Relaxed surfaces of NiMn4Bi2 (I4/mcm)

Miller indices refer to the conventional cell with roughly a = 10.3 Å, c = 4.8 Å. A slab's termination, or an adsorbate's site, needn't be the most stable one. Unless it was free, the lattice is the bulk crystal's, which may come from another functional.

A (110) slab (16 Bi, 32 Mn and 8 Ni atoms, net moment 132 μB), relaxed in r2SCAN:
56
Lattice="7.7696 0 0 -3.1849 9.4254 0 0 0 29.1815" pbc="T T F"
Bi -1.329 7.632 7.142
Bi 3.525 8.863 7.142
Mn 6.303 2 8.93
Mn -0.922 5.069 8.93
Mn 0.841 0.221 9.023
Mn 4.54 6.848 9.023
Bi 3.506 1.263 9.123
Bi 1.875 5.806 9.123
Mn -0.52 7.716 10.044
Mn 2.716 8.779 10.044
Mn 1.124 3.013 10.111
Mn 4.257 4.056 10.111
Ni -1.194 3.535 10.84
Ni -0.368 1.183 10.924
Ni 5.749 5.886 10.924
Ni -2.787 8.247 10.985
Mn 1.93 0.646 11.705
Mn 5.081 1.71 11.668
Mn 0.3 5.359 11.668
Mn 3.451 6.423 11.705
Bi 1.098 8.247 12.43
Bi 2.69 3.535 12.518
Mn -0.052 2.623 12.895
Mn 5.433 4.446 12.895
Mn -1.637 7.312 12.933
Mn 3.833 9.182 12.933
Bi 1.536 0.508 14.591
Bi 5.453 1.834 14.591
Bi -0.073 5.235 14.591
Bi 3.845 6.561 14.591
Mn -1.637 7.312 16.248
Mn 3.833 9.182 16.248
Mn -0.052 2.623 16.287
Mn 5.433 4.446 16.287
Bi 2.69 3.535 16.664
Bi 1.098 8.247 16.751
Mn 1.93 0.646 17.476
Mn 5.081 1.71 17.513
Mn 0.3 5.359 17.513
Mn 3.451 6.423 17.476
Ni -2.787 8.247 18.197
Ni -0.368 1.183 18.258
Ni -1.194 3.535 18.341
Ni 5.749 5.886 18.258
Mn 1.124 3.013 19.07
Mn 4.257 4.056 19.07
Mn -0.52 7.716 19.137
Mn 2.716 8.779 19.137
Bi 3.506 1.263 20.058
Bi 1.875 5.806 20.058
Mn 0.841 0.221 20.158
Mn 4.54 6.848 20.158
Mn 6.303 2 20.251
Mn -0.922 5.069 20.251
Bi -1.329 7.632 22.039
Bi 3.525 8.863 22.039

A (001) slab (20 Bi, 40 Mn and 10 Ni atoms, net moment 168 μB), relaxed in r2SCAN:
70
Lattice="10.4097 0 0 0 10.4097 0 0 0 26.8963" pbc="T T F"
Ni 0 0 7.314
Bi 3.547 1.66 8.172
Bi 8.75 3.547 8.172
Bi 1.66 6.863 8.172
Bi 6.863 8.75 8.172
Mn 8.4 0.751 8.535
Mn 0.751 2.01 8.535
Mn 9.659 8.4 8.535
Mn 2.01 9.659 8.535
Mn 5.97 3.166 8.584
Mn 3.166 4.439 8.584
Mn 7.244 5.97 8.584
Mn 4.439 7.244 8.584
Ni 0 0 9.742
Ni 5.205 5.205 9.679
Bi 6.6 1.389 10.943
Bi 1.389 3.809 10.943
Bi 9.021 6.6 10.943
Bi 3.809 9.021 10.943
Mn 1.975 0.913 10.961
Mn 9.497 1.975 10.961
Mn 4.298 3.233 10.967
Mn 7.176 4.298 10.967
Mn 3.233 6.111 10.967
Mn 6.111 7.176 10.967
Mn 0.913 8.435 10.961
Mn 8.435 9.497 10.961
Ni 0 0 12.201
Ni 5.205 5.205 12.194
Mn 8.426 0.831 13.448
Bi 3.72 1.486 13.448
Mn 0.831 1.984 13.448
Mn 6.032 3.219 13.448
Bi 8.924 3.72 13.448
Mn 3.219 4.378 13.448
Mn 7.191 6.032 13.448
Bi 1.486 6.69 13.448
Mn 4.378 7.191 13.448
Mn 9.578 8.426 13.448
Bi 6.69 8.924 13.448
Mn 1.984 9.578 13.448
Ni 0 0 14.696
Ni 5.205 5.205 14.702
Mn 1.975 0.913 15.935
Mn 9.497 1.975 15.935
Mn 4.298 3.233 15.93
Mn 7.176 4.298 15.93
Mn 3.233 6.111 15.93
Mn 6.111 7.176 15.93
Mn 0.913 8.435 15.935
Mn 8.435 9.497 15.935
Bi 6.6 1.389 15.953
Bi 1.389 3.809 15.953
Bi 9.021 6.6 15.953
Bi 3.809 9.021 15.953
Ni 0 0 17.155
Ni 5.205 5.205 17.217
Mn 5.97 3.166 18.313
Mn 3.166 4.439 18.313
Mn 7.244 5.97 18.313
Mn 4.439 7.244 18.313
Mn 8.4 0.751 18.361
Mn 0.751 2.01 18.361
Mn 9.659 8.4 18.361
Mn 2.01 9.659 18.361
Bi 3.547 1.66 18.724
Bi 8.75 3.547 18.724
Bi 1.66 6.863 18.724
Bi 6.863 8.75 18.724
Ni 0 0 19.582

A (301) slab (16 Bi, 32 Mn and 8 Ni atoms, net moment 130.1 μB), relaxed in r2SCAN:
56
Lattice="10.4097 0 0 5.2048 9.0977 0 0 0 26.2829" pbc="T T F"
Bi 1.608 2.03 7.346
Mn 6.065 8.243 7.457
Mn 3.216 4.442 8.242
Ni 5.175 5.902 8.301
Mn 13.763 7.542 8.295
Mn 9.654 1.208 8.749
Bi 8.852 4.286 8.671
Bi 6.876 0.901 8.918
Mn 6.077 3.746 9.231
Mn 1.99 0.539 9.738
Mn 7.174 6.455 9.739
Ni 5.289 8.054 9.671
Bi 11.865 6.208 9.982
Mn 11.224 3.168 10.092
Mn 4.377 5.897 10.55
Bi 3.691 2.823 10.551
Mn 8.433 2.514 11.008
Mn 13.627 8.639 11.005
Ni 10.419 1.006 11.094
Bi 8.981 8.203 11.386
Mn 9.538 5.161 11.477
Mn 6.07 7.971 12.018
Bi 6.654 4.872 12.061
Mn 12.368 4.57 12.384
Mn 1.962 1.573 12.513
Ni 10.4 3.056 12.459
Bi 6.693 1.184 12.902
Mn 11.267 7.235 12.884
Mn 9.553 0.925 13.398
Bi 14.126 6.976 13.381
Ni 10.419 5.104 13.824
Mn 8.448 6.587 13.769
Mn 8.452 3.59 13.899
Bi 3.756 3.288 14.222
Mn 4.34 0.189 14.264
Mn 11.281 2.999 14.806
Bi 6.633 9.055 14.897
Ni 10.4 7.154 15.189
Mn 12.386 5.646 15.274
Mn 12.397 8.618 15.278
Mn 6.032 2.263 15.733
Bi 6.718 5.337 15.731
Mn 9.595 4.992 16.191
Bi 8.954 1.952 16.301
Mn 3.236 1.705 16.544
Mn 8.42 7.621 16.545
Ni 5.121 0.106 16.612
Mn 4.333 4.414 17.052
Bi 13.943 7.259 17.365
Mn 11.165 6.952 17.533
Bi 11.967 3.874 17.612
Mn 7.056 0.617 17.988
Ni 5.234 2.258 17.982
Mn 7.194 3.718 18.041
Mn 9.549 9.015 18.826
Bi 8.802 6.13 18.937

A (110) slab (8 Bi, 16 Mn and 4 Ni atoms, net moment 67.3 μB), relaxed in r2SCAN with the first 12 atoms held:
28
Lattice="4.9745 0 0 2.4873 7.3607 0 0 0 27.4965" pbc="T T F"
Ni 1.244 0 10.91
Ni 3.731 0 10.91
Mn 2.487 1.995 11.702
Mn 2.487 5.365 11.702
Bi 4.975 3.68 12.516
Mn 4.975 0.791 12.906
Mn 4.975 6.569 12.906
Bi 2.487 1.605 14.591
Bi 2.487 5.755 14.591
Mn 4.975 0.791 16.276
Mn 4.975 6.569 16.276
Bi 4.975 3.68 16.666
Bi 4.975 1.06 6.977
Bi 4.975 6.301 6.977
Mn 2.487 0.821 8.999
Mn 2.487 6.54 8.999
Bi 2.487 3.68 9.113
Mn 4.975 1.991 10.019
Mn 4.975 5.37 10.019
Mn 2.487 2.03 17.487
Mn 2.487 5.33 17.487
Ni 1.244 0 18.299
Ni 3.731 0 18.299
Mn 4.975 2.04 19.087
Mn 4.975 5.321 19.087
Mn 2.487 0.83 20.187
Bi 2.487 3.68 20.154
Mn 2.487 6.531 20.187

A (211) slab (16 Bi, 32 Mn and 8 Ni atoms, net moment 130.2 μB), relaxed in r2SCAN:
56
Lattice="7.7696 0 0 -2.3887 10.2055 0 0 0 28.2312" pbc="T T F"
Mn 3.51 3.168 7.43
Mn 1.513 5.263 7.945
Mn 6.73 3.838 8.07
Ni 1.334 2.815 8.266
Bi 1.283 8.258 8.434
Bi 4.316 5.727 8.58
Mn 2.5 0.726 9.034
Bi 5.181 1.729 9.138
Mn -0.799 6.573 9.239
Bi 5.502 9.358 9.475
Ni 0.376 4.464 9.919
Mn 2.693 3.543 10.11
Mn 0.085 2.019 10.308
Mn 1.871 6.393 10.611
Mn 5.825 4.281 10.805
Mn -0.046 8.541 11.196
Mn 5.088 7.139 11.382
Ni -0.417 6.103 11.602
Bi 2.358 1.396 12.025
Bi 2.678 8.916 12.116
Mn 0.741 4.05 12.332
Mn 5.442 9.831 12.508
Bi 3.48 5.03 12.625
Bi 6.235 2.294 12.893
Ni -1.197 7.754 13.277
Mn 1.087 6.822 13.439
Mn 6.21 5.331 13.636
Mn 0.305 9.557 14.043
Mn 4.28 7.589 14.188
Mn 0.764 1.61 14.595
Mn 5.886 0.12 14.792
Ni -1.988 9.393 14.954
Bi 0.738 4.647 15.338
Bi 3.494 1.911 15.606
Mn -0.858 7.315 15.723
Mn 6.233 2.891 15.899
Bi 1.907 8.23 16.115
Bi 4.616 5.545 16.206
Ni 7.39 0.838 16.629
Mn -0.504 10.008 16.85
Mn 4.631 8.606 17.035
Mn 1.148 2.66 17.426
Mn 5.102 0.548 17.62
Mn -0.881 4.922 17.923
Mn 4.281 3.398 18.121
Ni 6.597 2.477 18.312
Bi -0.917 7.789 18.756
Mn 0.003 0.368 18.992
Bi 1.793 5.212 19.093
Mn 4.474 6.215 19.197
Bi 2.658 1.214 19.651
Bi 3.302 8.889 19.797
Ni 5.639 4.126 19.965
Mn 0.243 3.103 20.161
Mn 5.46 1.678 20.286
Mn 3.463 3.774 20.802

A (321) slab (20 Bi, 40 Mn and 10 Ni atoms, net moment 162.4 μB), relaxed in r2SCAN:
70
Lattice="7.7696 0 0 3.7885 13.8921 0 0 0 28.7383" pbc="T T F"
Bi 6.625 1.578 7.352
Bi 8.732 11.806 7.559
Mn 3.671 12.775 7.757
Ni 5.078 10.8 8.95
Mn 0.799 1.223 9.212
Mn 6.543 12.862 9.183
Mn 7.379 10.112 9.388
Bi 4.946 5.625 9.717
Mn 10.495 10.927 9.693
Mn 9.614 13.803 9.652
Bi 3.452 1.928 9.801
Mn 4.78 8.564 9.835
Mn 6.248 2.842 10.024
Ni 4.226 12.879 10.068
Ni 7.379 1.006 11.311
Mn 5.352 11.045 11.285
Bi 8.11 12.109 11.519
Mn 1.122 2.952 11.599
Mn 6.946 5.29 11.645
Bi 7.03 8.338 11.581
Mn 1.913 0.131 11.715
Mn 4.315 3.92 12.028
Bi 3.015 9.429 12.141
Mn 5.068 1.089 12.207
Bi 1.934 5.771 12.239
Mn 10.819 12.629 12.221
Ni 6.593 3.014 12.519
Mn 4.667 6.814 12.496
Mn 7.736 1.185 13.749
Bi 2.737 2.145 13.846
Ni 5.79 4.996 13.778
Mn 5.33 9.242 14.01
Bi 5.289 12.344 14.02
Mn 7.284 6.961 14.113
Mn 8.077 4.143 14.176
Mn 3.478 5.029 14.625
Mn 2.685 7.848 14.562
Mn 5.432 2.749 14.729
Bi 9.262 13.538 14.718
Bi 8.025 9.846 14.893
Ni 4.971 6.995 14.96
Mn 3.026 10.805 14.989
Mn 6.094 5.176 16.242
Ni 4.169 8.976 16.219
Bi 8.828 6.22 16.499
Mn 5.694 10.901 16.531
Mn 3.731 13.253 16.517
Bi 7.747 2.561 16.597
Mn 6.446 8.07 16.71
Mn 8.849 11.859 17.023
Mn 3.816 6.701 17.093
Mn 9.64 9.038 17.14
Bi 3.731 3.652 17.157
Bi 6.441 13.774 17.219
Ni 3.383 10.985 17.428
Mn 5.41 0.946 17.454
Mn 4.514 9.148 18.715
Ni 10.325 13.004 18.671
Mn 5.981 3.427 18.903
Bi 7.31 10.063 18.938
Mn 8.036 1.063 19.045
Bi 5.816 6.366 19.021
Mn 4.936 12.08 19.086
Mn 3.383 1.879 19.35
Mn 9.963 10.767 19.527
Mn 8.007 13.021 19.556
Ni 5.684 1.191 19.788
Mn 10.879 13.107 20.982
Bi 2.03 0.185 21.18
Bi 4.137 10.412 21.387

A (411) slab (20 Bi, 40 Mn and 10 Ni atoms, net moment 162.3 μB), relaxed in r2SCAN:
70
Lattice="10.4813 0 0 1.6278 11.4218 0 0 0 27.0462" pbc="T T F"
Bi 7.909 3.769 7.394
Mn 10.852 2.884 7.716
Bi 11.391 7.696 7.94
Mn 2.288 5.071 8.035
Mn 5.063 3.676 8.343
Mn 9.879 5.493 8.406
Ni 2.818 2.739 8.626
Bi 4.428 6.481 9.327
Ni 0.899 3.988 9.735
Mn 7.317 5.459 9.787
Bi 3.974 10.406 9.922
Mn 4.223 1.167 9.971
Mn 9.044 3.167 9.986
Mn 9.291 7.799 10.115
Bi 7.915 10.519 10.133
Mn 1.337 1.672 10.387
Mn 1.4 6.362 10.482
Mn 6.321 8.262 10.55
Mn 3.242 3.975 10.625
Ni 9.605 5.405 10.82
Bi 6.196 3.008 10.886
Bi 11.305 9.107 11.727
Ni 7.809 6.76 11.842
Mn 5.509 5.831 12.039
Mn 3.759 8.228 11.968
Bi 9.384 1.406 12.143
Mn 0.559 3.905 12.174
Mn 5.732 10.459 12.312
Mn 8.138 4.406 12.535
Bi 2.955 1.93 12.7
Mn 8.316 9.056 12.656
Mn 2.886 10.917 12.717
Mn 10.085 6.702 12.849
Ni 6.033 8.075 12.971
Bi 2.587 5.774 13.077
Bi 6.124 0.305 13.97
Ni 4.305 9.426 14.075
Mn 10.735 10.8 14.198
Bi 5.755 4.149 14.346
Mn 7.452 6.584 14.329
Mn 2.022 8.445 14.39
Mn 0.572 1.673 14.511
Mn 4.606 7.042 14.734
Mn 8.152 2.175 14.872
Bi 9.808 4.674 14.903
Mn 3.201 0.248 15.007
Mn 6.58 9.273 15.078
Ni 2.53 10.741 15.204
Bi 9.515 8.394 15.319
Ni 9.587 0.674 16.227
Bi 2.515 3.071 16.16
Mn 5.469 2.104 16.421
Mn 4.017 9.239 16.497
Mn 8.939 11.139 16.565
Mn 7.374 4.407 16.659
Bi 2.423 6.982 16.913
Mn 11.529 9.702 16.932
Mn 10.148 2.913 17.06
Mn 4.488 4.912 17.075
Bi 6.365 7.095 17.124
Mn 1.393 0.62 17.259
Ni 7.811 2.091 17.311
Bi 5.911 11.02 17.719
Ni 5.893 3.34 18.42
Mn 9.313 0.587 18.641
Mn 3.648 2.403 18.703
Mn 6.422 1.008 19.011
Bi 9.429 9.805 19.106
Mn 8.34 3.195 19.33
Bi 0.802 2.311 19.653

A (111) slab (20 Bi, 40 Mn and 10 Ni atoms, net moment 168 μB), relaxed in r2SCAN:
70
Lattice="11.5372 0 0 -2.1449 11.3361 0 0 0 24.9377" pbc="T T F"
Mn 10.837 1.716 7.438
Bi 1.563 3.476 7.358
Ni -1.572 10.924 7.415
Mn 2.791 6.064 7.458
Mn 5.461 7.59 8.016
Mn 7.697 10.223 7.99
Bi 9.069 3.887 8.307
Bi 0.38 7.404 8.315
Mn 1.792 1.132 8.943
Mn 3.891 3.695 8.958
Bi 8.067 7.65 9.059
Bi 4.968 10.236 9.272
Mn 8.711 1.297 9.372
Ni 4.219 6.064 9.373
Mn 2.897 8.216 9.367
Ni 11.048 0.405 9.45
Mn 6.547 5.187 9.505
Mn -1.325 9.6 9.491
Mn -0.306 2.897 10.002
Mn 1.785 5.433 10.015
Bi 6.052 2.447 10.321
Bi 1.265 10.607 10.344
Mn 5.444 7.689 10.876
Mn 7.541 10.218 10.879
Mn 8.638 3.434 11.288
Mn 0.781 7.884 11.295
Bi 2.286 2.883 11.392
Ni 9.953 1.303 11.476
Bi -0.834 5.47 11.542
Ni 3.119 6.982 11.461
Mn 0.725 0.411 11.626
Mn 4.42 4.885 11.6
Mn 7.607 0.652 12.014
Mn 3.325 9.406 12.011
Bi 7.032 5.898 12.468
Bi 9.608 8.992 12.469
Mn -0.359 2.902 12.923
Mn 1.777 5.484 12.926
Mn 6.522 3.143 13.311
Mn 0.682 10.005 13.337
Bi 5.936 9.421 13.395
Bi 4.961 0.671 13.546
Ni 8.832 2.252 13.462
Ni 1.983 7.908 13.476
Mn 10.146 0.121 13.65
Mn 4.322 7.006 13.643
Mn 9.099 4.672 14.059
Mn -0.341 7.202 14.061
Bi 1.195 1.107 14.617
Bi 3.838 4.284 14.593
Mn 7.554 0.657 14.936
Mn 3.318 9.458 14.923
Mn 6.428 5.291 15.446
Mn -1.444 9.703 15.432
Ni 7.736 3.149 15.487
Mn 10.074 2.257 15.565
Mn 2.206 6.674 15.571
Ni 0.883 8.826 15.565
Bi 0.134 4.655 15.666
Bi 8.573 7.24 15.879
Mn 5.455 2.422 15.995
Mn 1.212 11.195 15.979
Bi 4.722 7.486 16.623
Bi 7.57 11.003 16.631
Mn 8.942 4.667 16.948
Mn -0.359 7.3 16.922
Mn 7.947 1.839 17.5
Ni 6.674 3.966 17.523
Mn 2.312 8.826 17.479
Bi 5.685 0.078 17.58

A (112) slab (20 Bi, 40 Mn and 10 Ni atoms, net moment 168 μB), relaxed in r2SCAN:
70
Lattice="7.7696 0 0 0 14.7215 0 0 0 26.2418" pbc="T T F"
Bi 4.282 13.447 7.271
Ni 0.486 14.699 7.312
Bi 6.563 3.681 7.743
Mn 6.011 0.852 7.831
Mn 6.028 6.487 7.87
Mn 6.92 12.78 8.169
Mn 7.014 9.379 8.278
Mn 0.835 1.955 8.732
Bi 1.415 11.082 8.658
Mn 0.812 5.341 8.829
Mn 2.003 13.914 9.065
Mn 1.884 8.271 9.184
Bi 3.553 5.927 9.261
Bi 3.563 1.646 9.512
Ni 7.424 7.38 9.564
Ni 7.456 14.709 9.62
Bi 5.368 11.033 10.102
Mn 5.101 13.968 10.104
Mn 5.102 8.158 10.173
Mn 6.265 2.016 10.522
Mn 6.219 5.326 10.535
Mn 7.737 12.677 10.995
Mn 7.712 9.411 11.063
Bi 0.787 3.687 11.328
Mn 1.14 0.773 11.447
Mn 1.113 6.585 11.453
Ni 6.592 7.36 11.946
Bi 2.704 13.092 11.935
Ni 6.601 14.713 11.946
Bi 2.693 9.014 11.966
Mn 4.287 0.801 12.443
Mn 4.278 6.561 12.438
Bi 4.654 3.69 12.591
Mn 5.431 12.727 12.847
Mn 5.433 9.363 12.865
Mn 6.923 1.994 13.395
Mn 6.922 5.358 13.376
Bi 7.7 11.031 13.651
Mn 0.306 8.16 13.804
Mn 0.298 13.92 13.799
Ni 5.753 0.008 14.296
Bi 1.881 1.629 14.307
Bi 1.891 5.707 14.276
Ni 5.763 7.361 14.296
Mn 3.472 8.136 14.789
Mn 3.445 13.949 14.794
Bi 3.798 11.034 14.913
Mn 4.617 2.044 15.246
Mn 4.642 5.31 15.178
Mn 6.135 9.395 15.707
Mn 6.089 12.706 15.719
Mn 7.253 0.754 16.137
Bi 6.987 3.688 16.14
Mn 7.252 6.564 16.068
Ni 4.898 0.012 16.622
Ni 4.93 7.341 16.678
Bi 1.022 13.075 16.73
Bi 1.032 8.794 16.981
Mn 2.701 6.451 17.057
Mn 2.582 0.808 17.177
Mn 3.772 9.381 17.413
Mn 3.75 12.767 17.51
Bi 3.17 3.639 17.584
Mn 5.341 5.343 17.963
Mn 5.434 1.941 18.072
Mn 6.326 8.234 18.372
Mn 6.343 13.869 18.411
Bi 5.791 11.04 18.499
Ni 4.099 0.023 18.93
Bi 0.303 1.274 18.971

A (101) slab (12 Bi, 24 Mn and 6 Ni atoms, net moment 98.4 μB), relaxed in r2SCAN:
42
Lattice="7.7696 0 0 0.7962 7.7287 0 0 0 27.1909" pbc="T T F"
Mn 1.669 4.204 7.445
Bi 5.784 0.558 7.513
Mn 4.372 2.937 7.996
Ni 2.104 1.972 8.067
Bi 3.823 5.736 8.25
Mn 1.52 7.473 8.254
Mn 7.547 2.398 8.744
Mn 3.561 0.532 9.539
Bi 7.736 5.126 9.643
Mn 2.358 3.292 10.044
Ni 1.229 1.08 10.241
Mn 6.655 0.212 10.473
Bi 5.088 2.671 10.851
Mn 2.335 6.458 10.914
Mn 7.832 2.698 11.73
Bi 5.068 6.549 11.98
Mn 2.692 1.27 12.234
Ni 0.4 0.355 12.465
Mn 7.808 5.921 12.727
Bi 2.292 4.085 12.942
Mn 5.882 0.944 13.23
Mn 2.684 6.785 13.961
Bi 6.274 3.644 14.249
Mn 0.758 1.808 14.464
Ni 8.166 7.374 14.726
Mn 5.874 6.459 14.957
Bi 3.498 1.18 15.211
Mn 0.734 5.031 15.461
Mn 6.231 1.271 16.277
Bi 3.478 5.058 16.34
Mn 1.911 7.516 16.718
Ni 7.337 6.649 16.95
Mn 6.208 4.437 17.147
Bi 0.83 2.603 17.548
Mn 5.005 7.196 17.652
Mn 1.019 5.33 18.447
Mn 7.046 0.256 18.937
Bi 4.743 1.993 18.941
Ni 6.462 5.757 19.124
Mn 4.194 4.791 19.195
Mn 6.897 3.524 19.746
Bi 2.782 7.171 19.678

A (112) slab (20 Bi, 40 Mn and 10 Ni atoms, net moment 168.2 μB), relaxed in r2SCAN with the first 26 atoms held:
70
Lattice="7.7696 0 0 0 14.7215 0 0 0 25.7024" pbc="T T F"
Mn 7.723 9.356 11.018
Mn 7.723 12.726 11.018
Bi 0.725 3.68 11.278
Mn 1.094 0.791 11.403
Mn 1.094 6.569 11.403
Ni 6.575 0 11.943
Ni 6.575 7.361 11.943
Bi 2.69 8.966 11.943
Bi 2.69 13.116 11.943
Mn 4.287 0.791 12.482
Mn 4.287 6.569 12.482
Bi 4.656 3.68 12.607
Mn 5.427 9.356 12.868
Mn 5.427 12.726 12.868
Mn 6.927 1.995 13.374
Mn 6.927 5.365 13.374
Bi 7.698 11.041 13.635
Mn 0.298 8.152 13.76
Mn 0.298 13.93 13.76
Ni 5.779 0 14.299
Bi 1.894 1.605 14.299
Bi 1.894 5.755 14.299
Ni 5.779 7.361 14.299
Mn 3.491 8.152 14.838
Mn 3.491 13.93 14.838
Bi 3.86 11.041 14.963
Ni 0.403 7.402 7.299
Bi 4.207 8.655 7.304
Bi 4.207 13.427 7.304
Ni 0.403 14.68 7.299
Mn 5.935 0.846 7.836
Bi 6.487 3.68 7.79
Mn 5.935 6.515 7.836
Mn 6.846 9.313 8.188
Mn 6.846 12.77 8.188
Mn 0.776 1.949 8.701
Mn 0.776 5.412 8.701
Bi 1.267 11.041 8.745
Mn 1.929 8.206 9.038
Mn 1.929 13.876 9.038
Bi 3.5 1.612 9.53
Bi 3.5 5.749 9.53
Ni 7.396 7.369 9.61
Ni 7.396 14.713 9.61
Mn 5.053 8.141 10.122
Mn 5.053 13.941 10.122
Bi 5.401 11.041 10.244
Mn 6.207 2.014 10.508
Mn 6.207 5.347 10.508
Mn 4.66 2.055 15.196
Mn 4.66 5.305 15.196
Mn 6.179 9.387 15.718
Mn 6.179 12.695 15.718
Mn 7.28 0.777 16.081
Mn 7.28 6.584 16.081
Bi 7.05 3.68 16.246
Ni 4.957 0.026 16.703
Ni 4.957 7.335 16.703
Bi 1.058 8.831 17.006
Bi 1.058 13.251 17.006
Mn 2.704 0.886 17.071
Mn 2.704 6.474 17.071
Mn 3.81 9.369 17.463
Mn 3.81 12.714 17.463
Bi 3.075 3.68 17.706
Mn 5.331 2.022 17.994
Mn 5.331 5.339 17.994
Mn 6.36 8.222 18.402
Mn 6.36 13.86 18.402
Bi 5.819 11.041 18.588
